Relaxed structures from a DFT study of randomly placed Al atoms on Cu sites in CuAl (C2/m); 12.0 per 100 lattice sites, or 24% of the Cu sites

They can include metastable forms, forms that only their symmetry keeps from distorting, and reference structures, such as a clean host or a free molecule. Many lattices were held, and may come from another functional. Learned potentials proposed many of the starting structures, and made any amorphous part.

A periodic cell (124 Al and 76 Cu atoms), relaxed in PBEsol with the lattice free:
200
Lattice="-1.951 6.23 11.5387 4.0729 12.389 -5.7401 -14.3028 2.0122 -5.6565" pbc="T T T"
Al -10.182 14.449 -8.81
Al -10.075 10.296 -8.668
Al -6.113 14.367 -8.607
Al -8.161 12.451 -8.262
Cu -4.252 14.462 -7.062
Cu -12.035 6.097 -7.012
Cu -10.307 8.248 -7.009
Al -11.984 10.227 -6.976
Cu -4.206 10.364 -7.045
Cu -10.304 12.291 -7.05
Cu -5.89 12.343 -6.978
Cu -10.27 16.495 -7.032
Al -3.568 8.381 -5.767
Al -9.498 14.358 -5.84
Al -12.794 4.077 -5.658
Al -9.718 6.159 -5.668
Al -12.777 8.038 -5.665
Al -6.646 10.27 -5.657
Cu -2.045 10.338 -5.724
Cu -8.141 12.308 -5.674
Al -3.564 12.39 -5.703
Al -6.716 14.305 -5.706
Cu -2.078 14.364 -5.666
Cu -8.183 8.208 -5.646
Al -9.493 10.29 -5.597
Al -0.623 12.323 -5.567
Al -4.391 6.144 -4.522
Cu 1.856 12.435 -4.467
Al -10.364 16.501 -4.47
Cu -4.272 10.334 -4.358
Cu 0.204 10.332 -4.359
Cu -10.476 12.421 -4.416
Cu -4.432 14.467 -4.369
Cu -12.128 2.036 -4.286
Cu -10.445 4.092 -4.327
Cu -12.137 6.113 -4.271
Cu -6.016 8.154 -4.297
Cu -10.49 8.288 -4.348
Al -12.142 10.392 -4.339
Cu -6.019 12.355 -4.28
Al -12.111 14.378 -4.346
Cu 0.126 14.361 -4.255
Al -1.956 10.361 -3.186
Al -3.983 3.95 -3.073
Al -8.138 4.04 -3.137
Al -8.174 8.222 -3.075
Al -8.161 12.462 -3.078
Al -2.049 14.55 -3.091
Al -1.994 6.218 -2.956
Al 2.192 10.37 -2.994
Al -10.191 6.214 -2.87
Al -4.101 12.479 -2.865
Al -4.058 8.202 -2.841
Al 0 8.368 -2.766
Al -10.195 10.374 -2.809
Al -8.175 16.527 -2.823
Al -12.316 4.09 -2.661
Al -6.278 6.101 -2.685
Al -6.145 10.272 -2.749
Al -10.13 14.423 -2.714
Al -4.032 16.53 -2.682
Al -6.188 2.068 -2.577
Al 0.144 12.377 -2.633
Al -12.289 8.139 -2.543
Al -12.157 12.386 -2.386
Al -6.082 14.401 -2.409
Cu -2.178 4.067 -1.432
Cu -10.04 8.303 -1.36
Cu -2.08 8.321 -1.391
Al -9.994 4.095 -1.257
Cu -8.327 6.059 -1.314
Al -8.266 10.359 -1.251
Al -3.806 10.355 -1.286
Al -2.092 12.438 -1.282
Cu 2.406 12.443 -1.294
Cu -2.07 16.48 -1.31
Al -3.993 5.861 -1.242
Cu -8.25 14.471 -1.229
Cu -3.723 14.492 -1.165
Cu -10.031 16.507 -1.15
Cu -8.267 18.576 -1.241
Al -3.861 2.162 -1.088
Cu -9.861 12.32 -1.141
Al 1.367 10.407 -0.334
Al 1.452 14.54 -0.157
Al -1.341 2.068 0.033
Cu -0.012 4.102 0.009
Al -13.604 6.234 -0.043
Al -10.742 6.314 0.04
Al -0.037 8.134 -0.016
Al -4.302 8.156 0.046
Al -13.657 10.188 0.032
Cu 0.059 12.463 0.014
Al -7.574 4.019 0.102
Cu -12.158 4.111 0.062
Al -1.593 6.078 0.053
Al -6.212 6.292 0.085
Al -7.997 8.143 0.107
Cu -12.209 8.239 0.117
Al -6.122 10.12 0.106
Al -10.852 10.288 0.104
Al -4.716 12.544 0.053
Al -10.693 14.305 0.085
Al -7.503 16.549 0.085
Al -12.196 16.565 0.127
Al -4.722 16.566 0.077
Al -10.657 18.713 0.074
Al -1.37 10.36 0.189
Cu -12.218 12.338 0.206
Al -7.54 12.527 0.217
Cu -6.104 14.539 0.173
Al -1.346 14.524 0.177
Cu -6.129 18.612 0.203
Al -4.889 4.04 0.58
Al -2.244 16.767 1.234
Cu -2.319 4.065 1.294
Cu -8.468 6.078 1.433
Cu -14.454 8.191 1.412
Cu -2.14 8.252 1.406
Al -3.895 10.391 1.413
Cu -2.201 12.464 1.362
Al -9.928 16.52 1.419
Al -10.119 4.11 1.492
Cu -4.005 6.153 1.472
Al -8.434 10.346 1.484
Cu -8.374 14.522 1.49
Cu -3.889 14.587 1.471
Cu -8.355 18.551 1.453
Cu -10.1 8.272 1.581
Cu -10.031 12.33 1.552
Al 0.01 4.14 2.606
Al 0.001 12.425 2.742
Al 0.09 16.624 2.748
Al -6.162 6.145 2.75
Al -12.219 8.212 2.772
Al 0.042 8.253 2.801
Al -6.058 14.5 2.765
Al -6.067 18.593 2.801
Al -1.945 2.081 2.856
Al -2.017 6.165 2.895
Al -6.081 10.358 2.864
Al -12.101 12.297 2.865
Al -14.228 6.195 2.99
Al -8.152 8.154 3.026
Al -14.211 10.221 3.006
Al -1.927 10.353 2.994
Al -14.032 14.373 2.951
Al -1.971 14.528 2.952
Al -8.104 12.449 3.059
Al -4.032 12.525 3.064
Al 2.035 14.51 3.058
Al -8.037 16.521 3.081
Al -2.082 18.634 3.125
Al -3.979 4.085 3.241
Al -4.007 8.199 3.166
Al -4.056 16.516 3.244
Al -10.124 14.368 3.304
Al -10.145 6.23 3.378
Al -10.246 10.247 3.362
Cu -0.097 6.191 4.347
Cu -6.164 8.257 4.355
Cu -0.02 10.314 4.43
Cu -6.098 12.445 4.437
Cu -0.025 14.53 4.419
Cu -1.698 4.15 4.465
Cu -1.742 8.237 4.492
Cu -14 8.269 4.54
Cu -12.371 10.31 4.542
Cu -7.953 10.297 4.545
Cu -1.794 12.444 4.525
Cu -1.743 16.603 4.497
Cu -7.861 14.44 4.608
Cu -7.795 6.216 4.752
Al -5.131 6.189 5.249
Al -5.477 10.266 5.634
Al 0.671 12.4 5.625
Al -2.586 10.237 5.708
Al 0.542 16.666 5.714
Al -2.422 6.195 5.831
Cu -3.985 8.235 5.793
Al -11.702 8.251 5.84
Al -8.854 8.257 5.841
Al -8.833 12.358 5.8
Al -3.995 12.468 5.772
Al -2.442 14.622 5.777
Cu -3.992 4.17 5.866
Cu -10.209 10.309 5.883
Al -6.317 8.03 6.889
Al -0.13 10.274 7.023
Al -1.78 12.413 7.126
Cu -0.008 14.454 7.121
Cu -1.845 4.101 7.166
Cu -1.81 8.292 7.169
Cu -7.966 10.271 7.162
Cu -8.046 6.226 7.327
Al -3.958 8.189 8.395
Al -1.955 6.207 8.879
Al -1.967 10.265 8.974
Cu -4.113 6.335 10.135
Cu -1.94 6.248 11.501

A periodic cell (124 Al and 76 Cu atoms), relaxed in PBEsol with the lattice free:
200
Lattice="10.1374 -6.2607 -5.8753 -4.0017 -12.3733 5.7339 -10.1939 -2.0996 -11.4527" pbc="T T T"
Al -0.083 -8.446 -14.521
Al -2.084 -6.333 -14.39
Al -2.104 -10.516 -14.25
Al -4.116 -8.299 -14.109
Cu -0.15 -10.422 -12.898
Cu -0.219 -6.306 -12.856
Cu -6.225 -4.177 -12.9
Cu -1.861 -8.41 -12.814
Al -2.168 -15.759 -12.478
Al -1.949 -12.878 -12.513
Al -5.689 -14.506 -11.665
Al 3.395 -8.412 -11.669
Al -5.563 -10.293 -11.649
Al -2.657 -6.345 -11.622
Al -5.484 -6.237 -11.602
Al -8.795 -4.235 -11.608
Al -4.057 -20.597 -11.535
Cu -4.182 -12.354 -11.487
Al 0.578 -12.319 -11.478
Cu 1.964 -10.34 -11.535
Cu -4.1 -8.31 -11.526
Al 0.496 -8.314 -11.539
Cu -4.066 -4.201 -11.469
Cu -4.231 -16.635 -11.437
Al -2.645 -10.34 -11.417
Al -0.607 -14.466 -10.574
Al -3.385 -14.445 -10.412
Cu -6.432 -4.218 -10.265
Cu -6.402 -16.599 -10.2
Al -6.312 -12.407 -10.228
Cu -0.276 -10.333 -10.215
Cu -6.336 -8.26 -10.241
Cu -1.903 -8.266 -10.162
Al -8.021 -6.248 -10.155
Cu -0.269 -6.21 -10.245
Cu -1.984 -12.348 -10.058
Cu -8.061 -10.451 -10.135
Cu -8.147 -2.178 -10.072
Al -1.947 -16.711 -10.015
Al 0.399 -16.452 -9.059
Al -4.028 -8.277 -8.979
Al 1.977 -14.264 -8.87
Al 2.009 -10.357 -8.922
Al 1.971 -6.269 -8.859
Al -4.173 -16.693 -8.783
Al -4.109 -4.114 -8.796
Al -6.084 -14.582 -8.668
Al -0.025 -12.401 -8.651
Al -4.009 -12.291 -8.749
Al -10.202 -10.426 -8.707
Al -6.102 -10.304 -8.668
Al 0.023 -8.294 -8.705
Al 6.16 -6.31 -8.663
Al -10.238 -6.134 -8.74
Al -6.155 -2.184 -8.66
Al -6 -6.158 -8.64
Al -2.171 -18.894 -8.476
Al -8.136 -8.419 -8.517
Al -8.102 -16.671 -8.386
Al -8.181 -12.44 -8.384
Al -2.022 -10.283 -8.417
Al 4.071 -8.387 -8.398
Al -2.01 -6.324 -8.367
Al -8.13 -4.151 -8.271
Al -1.902 -14.494 -8.182
Al 0.231 -18.599 -7.275
Cu -4.19 -14.531 -7.18
Cu -10.27 -12.593 -7.175
Cu -5.882 -12.442 -7.187
Cu 1.923 -12.403 -7.187
Cu -4.178 -10.27 -7.162
Cu -10.182 -8.26 -7.235
Cu 1.918 -8.291 -7.203
Cu 8.103 -6.31 -7.222
Cu 1.915 -4.161 -7.161
Cu 0.253 -10.386 -7.144
Cu 6.404 -8.337 -7.141
Cu -4.144 -6.203 -7.136
Cu 0.249 -6.233 -7.056
Cu -5.876 -16.59 -7.043
Al 1.88 -16.532 -7.018
Al -11.844 -14.493 -6.967
Cu 0.338 -14.475 -7.05
Al -5.791 -8.249 -6.985
Cu -5.831 -4.111 -7.014
Al -12.668 -12.182 -6.017
Al 5.386 -10.416 -6.03
Al -0.559 -8.381 -5.955
Cu -1.953 -18.639 -5.858
Al -3.429 -16.584 -5.876
Al -0.667 -16.453 -5.867
Al -6.639 -14.432 -5.882
Al -3.485 -12.488 -5.928
Cu 4.064 -12.419 -5.875
Al -9.734 -10.513 -5.938
Al -6.754 -10.488 -5.864
Al 2.577 -10.342 -5.86
Al 2.699 -6.252 -5.895
Al 5.569 -6.173 -5.944
Al -0.658 -4.155 -5.867
Cu -8.143 -12.474 -5.838
Al -0.554 -12.423 -5.828
Cu -2.027 -10.399 -5.829
Cu 4.102 -8.295 -5.803
Al -3.305 -8.211 -5.808
Al -6.685 -6.048 -5.752
Cu 4.084 -4.213 -5.802
Al -3.525 -4.132 -5.762
Cu -2.068 -14.467 -5.725
Al 2.675 -14.422 -5.665
Al -8.211 -8.3 -5.721
Al 8.785 -8.321 -5.671
Cu -1.992 -6.196 -5.743
Al -9.448 -14.529 -5.641
Cu 1.819 -12.389 -4.565
Cu 7.828 -10.361 -4.626
Al -4.251 -10.334 -4.567
Cu 1.801 -8.265 -4.57
Al 0.153 -18.632 -4.51
Al -5.94 -16.574 -4.462
Cu -4.313 -14.555 -4.502
Cu 0.127 -14.501 -4.497
Cu -5.913 -12.42 -4.471
Cu 6.216 -12.38 -4.548
Cu 0.157 -10.354 -4.502
Al 6.219 -8.333 -4.527
Al 0.15 -6.251 -4.504
Cu -4.321 -6.225 -4.473
Cu 1.785 -4.255 -4.53
Cu -4.392 -2.072 -4.463
Cu 1.806 -16.603 -4.441
Cu -10.457 -12.458 -4.418
Cu 7.877 -6.328 -4.428
Cu 6.18 -4.241 -4.386
Al -5.991 -8.254 -4.341
Cu -6.03 -4.092 -4.321
Al 4.15 -16.693 -3.297
Al -8.087 -12.566 -3.313
Al 4.082 -12.388 -3.305
Al -1.936 -14.553 -3.197
Al -1.903 -10.371 -3.167
Al 4.02 -8.315 -3.159
Al 4.068 -4.171 -3.181
Al -2.041 -2.007 -3.214
Al -2.045 -6.235 -3.121
Al 1.92 -14.485 -2.974
Al -3.954 -12.478 -3.049
Al 2.046 -10.366 -3.005
Al 2.135 -6.245 -2.95
Al -4.066 -4.117 -2.981
Al -3.926 -16.584 -2.927
Al 6.241 -14.492 -2.903
Al -0.002 -12.417 -2.901
Al 0.043 -8.37 -2.798
Al -3.99 -8.194 -2.826
Al 0.02 -16.568 -2.663
Al -6.084 -14.424 -2.693
Al -6.186 -10.486 -2.728
Al 6.118 -10.501 -2.711
Al 0.096 -4.123 -2.691
Al -6.077 -6.056 -2.581
Al 4.028 -14.553 -1.556
Cu 2.346 -16.542 -1.531
Cu -2.055 -12.473 -1.498
Cu 2.261 -12.491 -1.499
Cu 3.965 -10.332 -1.526
Cu -2.035 -8.336 -1.45
Cu 3.962 -6.191 -1.453
Cu -8.222 -14.38 -1.409
Cu 2.234 -8.303 -1.407
Cu 2.327 -4.15 -1.361
Al -3.882 -10.4 -1.33
Cu -3.766 -6.149 -1.313
Al -2.129 -4.07 -1.346
Al -3.752 -14.381 -1.248
Al 0.083 -12.46 -0.163
Al 1.628 -10.399 -0.215
Al 1.564 -6.238 -0.182
Cu -6.026 -14.477 -0.096
Al -1.523 -10.412 -0.063
Al -1.486 -6.234 -0.062
Al 4.419 -16.584 0.029
Al -1.346 -14.602 -0.003
Al 1.572 -14.608 -0.035
Cu -6.073 -10.281 -0.028
Al 0.053 -8.345 -0.042
Al -4.602 -8.171 0.029
Cu 0.024 -4.211 -0.029
Al -7.412 -12.449 0.139
Al -4.695 -12.39 0.288
Cu -2.137 -12.479 1.206
Cu 2.224 -12.418 1.245
Cu -2.144 -8.3 1.204
Cu -3.881 -14.534 1.339
Cu -3.878 -10.288 1.319
Al 0.17 -12.49 2.59
Al -1.877 -6.169 2.611
Al -1.922 -10.336 2.732
Al -1.924 -14.507 2.768
Al -3.949 -12.437 3.008

A periodic cell (124 Al and 76 Cu atoms), relaxed in PBEsol with the lattice free:
200
Lattice="10.152 -6.3355 -5.9006 -3.9919 -12.4038 5.661 -10.1856 -2.1563 -11.4292" pbc="T T T"
Al -0.074 -8.647 -14.529
Al -2.034 -6.451 -14.394
Al -2.079 -10.65 -14.236
Al -4.093 -8.409 -14.095
Cu -0.141 -10.596 -12.851
Cu -0.18 -6.412 -12.855
Cu -6.226 -4.287 -12.885
Cu -1.825 -8.521 -12.806
Al -1.835 -12.956 -12.51
Al -2.232 -15.783 -12.397
Al 3.447 -8.461 -11.761
Al -5.628 -14.634 -11.692
Al -5.523 -10.411 -11.652
Al -4.009 -20.687 -11.617
Al -2.628 -6.449 -11.633
Al -5.469 -6.346 -11.586
Al -8.793 -4.306 -11.602
Cu -4.104 -12.475 -11.514
Cu 1.996 -10.409 -11.541
Cu -4.08 -8.409 -11.512
Al 0.542 -8.396 -11.543
Cu -4.043 -4.317 -11.477
Cu -4.208 -16.775 -11.415
Al -2.618 -10.431 -11.398
Al 0.641 -12.419 -11.297
Al -0.531 -14.62 -10.524
Al -3.369 -14.573 -10.308
Cu -6.34 -8.376 -10.251
Cu -6.38 -16.753 -10.244
Al -6.202 -12.525 -10.216
Cu -8.037 -10.558 -10.174
Cu -0.26 -10.38 -10.194
Al -8.016 -6.358 -10.15
Cu -0.239 -6.288 -10.25
Cu -6.426 -4.348 -10.247
Cu -1.943 -12.447 -10.078
Cu -1.899 -8.348 -10.143
Cu -8.156 -2.344 -10.047
Al -1.597 -16.893 -9.878
Al -4.047 -8.339 -8.955
Al -4.032 -16.871 -8.854
Al 1.806 -14.215 -8.939
Al 2.027 -10.431 -8.923
Al 2.017 -6.328 -8.88
Al -10.218 -10.539 -8.831
Al -4.116 -4.235 -8.808
Al -6.043 -14.74 -8.74
Al -3.93 -12.333 -8.729
Al -6.095 -10.392 -8.66
Al 0.058 -8.343 -8.709
Al -10.224 -6.23 -8.721
Al -2.166 -19.154 -8.598
Al -0.098 -12.408 -8.555
Al -6.025 -6.281 -8.585
Al -6.186 -2.319 -8.642
Al -8.178 -12.588 -8.513
Al 4.07 -12.434 -8.49
Al -8.138 -8.547 -8.524
Al -8.08 -16.822 -8.444
Al -2.015 -10.304 -8.39
Al 4.094 -8.437 -8.442
Al -1.994 -6.413 -8.368
Al -1.812 -14.649 -8.162
Al -8.139 -4.288 -8.234
Al 0.254 -18.591 -7.618
Cu -4.137 -14.615 -7.27
Cu -10.26 -12.762 -7.315
Cu -5.896 -12.556 -7.281
Cu -10.205 -8.388 -7.261
Cu 8.127 -6.359 -7.257
Al 1.721 -16.449 -7.191
Cu 1.944 -12.407 -7.193
Cu 6.425 -8.388 -7.162
Cu 1.955 -8.337 -7.21
Cu 1.944 -4.215 -7.161
Cu -5.816 -16.732 -7.146
Cu 0.269 -10.406 -7.119
Cu -4.182 -10.322 -7.131
Cu -4.131 -6.281 -7.132
Cu 0.281 -6.275 -7.064
Cu -4.227 -2.111 -7.146
Al -11.857 -14.571 -7
Cu 0.334 -14.394 -6.966
Cu -5.828 -4.192 -6.98
Al -5.789 -8.342 -6.89
Al -9.931 -10.653 -6.181
Al -12.589 -12.142 -6.101
Cu -1.891 -18.723 -5.997
Al -3.39 -16.686 -5.955
Al -6.634 -14.584 -6
Cu -8.159 -12.587 -5.981
Al 5.417 -10.481 -6.046
Al -0.572 -8.409 -5.967
Al 5.613 -6.221 -5.974
Al -0.65 -16.503 -5.92
Al -3.514 -12.547 -5.928
Cu 4.089 -12.482 -5.908
Al 2.617 -10.385 -5.863
Al 2.73 -6.298 -5.902
Al -0.675 -4.186 -5.883
Al -0.605 -12.434 -5.762
Al -6.738 -10.619 -5.825
Cu -2.061 -10.426 -5.781
Al -8.24 -8.399 -5.772
Cu 4.138 -8.344 -5.833
Cu -1.985 -6.23 -5.762
Cu 4.118 -4.264 -5.824
Al -3.519 -4.165 -5.758
Al -9.429 -14.692 -5.725
Cu -2.064 -14.517 -5.733
Al 2.69 -14.477 -5.722
Al 8.816 -8.375 -5.689
Al -3.315 -8.249 -5.726
Al -6.708 -6.116 -5.683
Al 0.195 -18.719 -4.672
Cu 7.856 -10.455 -4.654
Cu 1.818 -16.685 -4.554
Cu -4.292 -14.697 -4.581
Cu -5.846 -12.666 -4.61
Cu 6.239 -12.491 -4.6
Cu 1.832 -12.447 -4.601
Cu 1.83 -8.309 -4.589
Al -5.911 -16.714 -4.548
Cu 0.136 -14.558 -4.489
Cu -10.428 -12.652 -4.532
Al -4.301 -10.384 -4.489
Cu 0.171 -10.389 -4.51
Al 6.248 -8.4 -4.55
Al 0.167 -6.278 -4.531
Cu -4.357 -6.204 -4.51
Cu 1.788 -4.28 -4.55
Cu -4.377 -2.042 -4.485
Cu 7.893 -6.393 -4.441
Cu 6.187 -4.295 -4.382
Cu -6.031 -4.086 -4.321
Al -6.118 -8.412 -4.203
Al -8.865 -10.489 -3.853
Al -8.045 -13.112 -3.549
Al 4.167 -16.76 -3.433
Al 4.113 -12.453 -3.349
Al -1.921 -14.64 -3.226
Al -1.897 -10.442 -3.164
Al 4.051 -8.359 -3.18
Al 4.065 -4.219 -3.196
Al -2.053 -2.017 -3.206
Al 2.199 -18.767 -3.066
Al -3.975 -12.602 -3.072
Al -2.032 -6.2 -3.149
Al -3.893 -16.678 -3
Al 6.316 -14.658 -2.967
Al 1.971 -14.554 -3.033
Al 2.07 -10.42 -3.026
Al 2.148 -6.282 -2.97
Al -4.076 -4.108 -2.975
Al 0.038 -12.486 -2.921
Al 0.05 -8.403 -2.853
Al -3.974 -8.1 -2.897
Al 0.051 -16.653 -2.76
Al -6.369 -10.948 -2.791
Al -6.001 -14.665 -2.713
Al 6.173 -10.601 -2.738
Al 0.098 -4.16 -2.702
Cu 2.381 -16.626 -1.646
Al 4.095 -14.629 -1.637
Cu -2.024 -12.582 -1.574
Cu 4.017 -10.396 -1.564
Cu 2.298 -12.551 -1.537
Al -4.046 -10.365 -1.536
Cu -2.023 -8.318 -1.521
Cu 3.971 -6.242 -1.463
Cu 2.255 -8.349 -1.445
Cu 2.331 -4.187 -1.361
Al -3.704 -14.457 -1.261
Cu -3.732 -6.12 -1.309
Al -2.126 -4.067 -1.337
Al 0.091 -12.459 -0.209
Al -1.665 -10.468 -0.225
Al 1.736 -10.459 -0.231
Cu -6.173 -10.297 -0.178
Al 1.527 -6.293 -0.214
Al 4.408 -16.672 -0.065
Al -1.269 -14.67 -0.088
Al 1.595 -14.676 -0.131
Cu -6.045 -14.513 -0.145
Al -7.485 -12.446 -0.127
Al 0.055 -8.469 -0.14
Al -4.631 -8.184 -0.06
Al -1.429 -6.267 -0.083
Cu 0.028 -4.222 -0.031
Al -4.733 -12.409 0.126
Cu -2.164 -12.56 1.072
Cu -2.169 -8.353 1.102
Cu 2.235 -12.517 1.172
Cu -3.911 -10.33 1.16
Cu -3.9 -14.58 1.267
Al 0.157 -12.609 2.51
Al -1.932 -10.432 2.586
Al -1.892 -6.227 2.598
Al -1.931 -14.558 2.685
Al -3.954 -12.48 2.9

A periodic cell (124 Al and 76 Cu atoms), relaxed in PBEsol with the lattice free:
200
Lattice="8.1063 8.2872 5.7322 8.0368 -0.0231 -11.6404 -8.113 12.4123 -5.6956" pbc="T T T"
Al -0.038 12.242 -14.579
Al 1.999 10.293 -14.245
Al 2.068 14.576 -13.96
Al 5.918 4.136 -13.066
Cu 5.866 16.525 -13.052
Al 5.926 8.282 -12.973
Cu 4.358 6.194 -12.869
Cu -0.168 10.29 -12.95
Cu 4.308 10.319 -12.876
Al 5.843 12.414 -12.915
Cu 4.284 14.452 -12.845
Al -1.859 12.474 -12.741
Al 6.308 1.927 -11.676
Al 3.368 8.248 -11.663
Al 3.351 12.337 -11.7
Al 3.419 16.649 -11.738
Al 6.786 6.185 -11.582
Cu 2.006 10.299 -11.622
Al 0.63 12.333 -11.598
Cu 8.009 12.444 -11.619
Al 6.68 14.601 -11.601
Al 6.368 18.518 -11.641
Al 7.959 20.568 -11.648
Cu 1.962 6.233 -11.51
Cu 1.955 14.519 -11.467
Al 0.536 8.337 -11.393
Al 6.753 10.346 -11.435
Al 8.641 2.107 -10.431
Al 5.732 4.146 -10.326
Al 5.779 8.204 -10.265
Cu -0.235 10.373 -10.257
Al -0.289 14.49 -10.311
Al 4.152 14.485 -10.338
Cu 5.732 16.527 -10.349
Cu 10.044 4.163 -10.153
Cu 4.142 6.17 -10.199
Cu 4.14 10.322 -10.228
Cu -1.931 12.479 -10.161
Cu 4.097 18.612 -10.188
Al 5.855 12.439 -10.122
Al 8.14 8.224 -9.002
Al 1.968 10.254 -8.962
Al 8.27 12.417 -8.969
Al 8.015 16.6 -8.989
Al 1.984 6.116 -8.896
Al -4.064 12.367 -8.943
Al 2.048 14.506 -8.877
Al 6.111 2.022 -8.796
Al 8.014 4.294 -8.807
Al 10.131 10.286 -8.651
Al -0.02 12.328 -8.685
Al 6.001 18.552 -8.694
Al -0.086 8.267 -8.621
Al 5.879 10.252 -8.568
Al 5.936 14.683 -8.571
Al 3.965 16.661 -8.551
Al 5.897 6.092 -8.523
Al 10.078 6.229 -8.546
Al 3.888 8.198 -8.5
Al -2.081 10.363 -8.546
Al 3.942 4.031 -8.369
Al 3.841 12.318 -8.43
Al -2.154 14.475 -8.441
Al 10.17 14.545 -8.43
Cu 14.047 8.222 -7.381
Cu 12.313 6.243 -7.294
Cu 12.304 10.372 -7.291
Cu 7.948 2.031 -7.214
Cu 1.812 4.091 -7.213
Cu 0.131 6.153 -7.17
Cu 7.955 6.32 -7.221
Cu 1.867 8.202 -7.191
Cu -4.164 10.44 -7.155
Cu 1.898 16.548 -7.179
Cu 6.229 3.995 -7.075
Cu 0.153 10.297 -7.121
Al 8.028 10.365 -7.132
Al 6.248 12.421 -7.127
Cu 1.801 12.457 -7.122
Al 0.181 14.537 -7.089
Al 7.97 14.481 -7.08
Al 6.326 8.22 -7.002
Cu 6.275 16.597 -7.008
Al -5.837 12.616 -6.862
Al 8.648 4.237 -5.96
Al 2.506 10.291 -5.958
Al 11.449 12.429 -5.969
Al 2.484 2.047 -5.922
Cu 10.13 6.232 -5.915
Al -3.607 8.258 -5.887
Al 11.662 8.283 -5.914
Cu 10.145 10.317 -5.865
Cu 3.947 4.145 -5.799
Al 2.357 6.088 -5.848
Al -0.404 8.145 -5.759
Al -2.009 10.22 -5.812
Al -0.602 12.366 -5.836
Cu 4.001 12.385 -5.77
Cu -1.971 14.542 -5.793
Al 2.642 14.492 -5.829
Al -0.535 16.744 -5.778
Al 3.992 16.656 -5.772
Al 2.392 18.708 -5.811
Al 5.248 2.126 -5.707
Al 5.531 6.021 -5.695
Al 3.965 8.136 -5.72
Al -3.368 12.462 -5.723
Al 5.558 18.659 -5.697
Al 8.803 8.23 -5.634
Al 5.4 10.349 -5.595
Al 5.452 14.488 -5.649
Al 8.751 12.406 -5.491
Al -4.67 14.544 -4.719
Cu 1.783 4.093 -4.538
Cu 7.837 6.202 -4.541
Cu 1.858 8.212 -4.467
Cu 13.907 8.165 -4.522
Cu 7.82 10.302 -4.509
Cu -4.221 10.356 -4.49
Cu 12.241 10.393 -4.462
Al 1.799 12.38 -4.526
Cu 6.181 4.055 -4.388
Cu 0.119 6.132 -4.379
Cu 6.087 8.214 -4.398
Cu 0.104 10.345 -4.397
Cu 6.167 12.407 -4.43
Cu 7.819 14.513 -4.444
Cu 1.773 16.556 -4.434
Cu 6.112 16.571 -4.375
Cu -6.1 12.406 -4.334
Al 0.043 14.527 -4.342
Cu 0.113 18.675 -4.344
Al 4.027 4.194 -3.177
Al -2.003 6.248 -3.19
Al 10.09 6.284 -3.243
Al 10.072 10.355 -3.218
Al -2.239 14.583 -3.17
Al 2.121 2.062 -3.086
Al -2.018 10.38 -3.099
Al 4.116 12.355 -3.079
Al 8.123 4.26 -2.996
Al 4.054 8.213 -2.972
Al -4.124 12.437 -2.96
Al 4.051 16.585 -3.015
Al 2.006 6.144 -2.883
Al -4.049 8.328 -2.946
Al 8.035 8.275 -2.943
Al 12.047 8.294 -2.851
Al 2.049 10.258 -2.916
Al 7.976 12.377 -2.868
Al 2.117 14.52 -2.895
Al 2.013 18.663 -2.884
Al 0.076 4.034 -2.771
Al 0.056 8.247 -2.758
Al 6.031 6.186 -2.69
Al 6.04 10.284 -2.676
Al 6.011 14.484 -2.698
Al 0.027 12.347 -2.593
Al -0.018 16.661 -2.582
Cu 3.948 2.085 -1.467
Cu 9.98 8.295 -1.526
Cu 3.888 6.127 -1.393
Cu 8.299 6.271 -1.439
Cu 3.919 10.305 -1.424
Cu 8.291 10.322 -1.407
Cu 2.263 12.404 -1.353
Cu 3.944 14.427 -1.407
Cu 2.228 8.25 -1.305
Cu 2.22 16.571 -1.331
Al 2.225 3.852 -1.038
Cu 12.132 8.257 -0.186
Al 4.705 12.313 -0.153
Cu -0.052 4.114 -0.072
Cu 6.088 6.313 -0.054
Al 7.576 8.293 -0.08
Cu 6.095 10.304 -0.075
Al 1.369 14.514 -0.142
Al 4.8 4.218 -0.027
Al 1.524 6.246 0.044
Cu 0.027 8.301 -0.032
Al 4.585 8.274 -0.032
Al 1.536 10.358 -0.037
Al 7.556 12.39 -0.049
Cu 6.061 14.477 -0.041
Cu -0.002 16.646 0.021
Al 1.591 18.529 0.062
Al 3.786 14.441 1.139
Cu 9.932 8.305 1.185
Cu 3.86 10.349 1.223
Cu 2.207 12.458 1.236
Cu 3.829 6.21 1.262
Cu 2.182 8.302 1.343
Cu 8.24 10.329 1.279
Cu 2.123 16.46 1.403
Al 6.093 10.284 2.516
Al 6.093 6.23 2.586
Al 4.053 4.197 2.792
Al 4.067 8.288 2.824
Al 3.965 12.396 2.819
Al 8.118 8.328 2.927
